Relaxed structures: Fm-3m Yb(100) on Fm-3m SrO(100)

1 cell of Yb(100) on 1 of SrO(100), with [01-1] along [011]; the film is strained by −3.8% and −3.8% in the plane and +5.5% along its normal. The learned potential PET-MAD placed the film on the substrate, for up to three pairs of terminations. DFT then relaxed up to 6 Å on each side of the interface, with the rest of the substrate held and the rest of the film rigid, and the same atoms of each slab alone.

The interface (O7Sr7Yb5), relaxed in r2SCAN+rVV10:
19
Lattice="3.6408 0 0 0 3.6408 0 0 0 43.2" pbc="T T F"
Sr 3.64 0 6.759
O 1.819 1.816 6.83
O 3.639 0.001 9.31
Sr 1.821 1.822 9.309
Sr 0 0 11.89
O 1.82 1.82 11.89
O 0 0 14.465
Sr 1.82 1.82 14.465
Sr 0 0 17.039
O 1.82 1.82 17.039
O 0 0.001 19.635
Sr 1.821 1.821 19.607
Sr 0.001 0.001 22.175
O 1.821 1.821 22.26
Yb 1.822 1.821 24.641
Yb 0.001 0.002 27.222
Yb 1.822 1.822 29.871
Yb 3.64 3.64 32.844
Yb 1.818 1.817 35.76

The strained slab of Fm-3m Yb(100) alone (Yb5), relaxed in r2SCAN+rVV10:
5
Lattice="3.6408 0 0 0 3.6408 0 0 0 25.6" pbc="T T F"
Yb 1.826 1.828 7.564
Yb 0.005 0.008 10.161
Yb 1.827 1.828 12.817
Yb 0.003 0.005 15.791
Yb 1.823 1.823 18.707
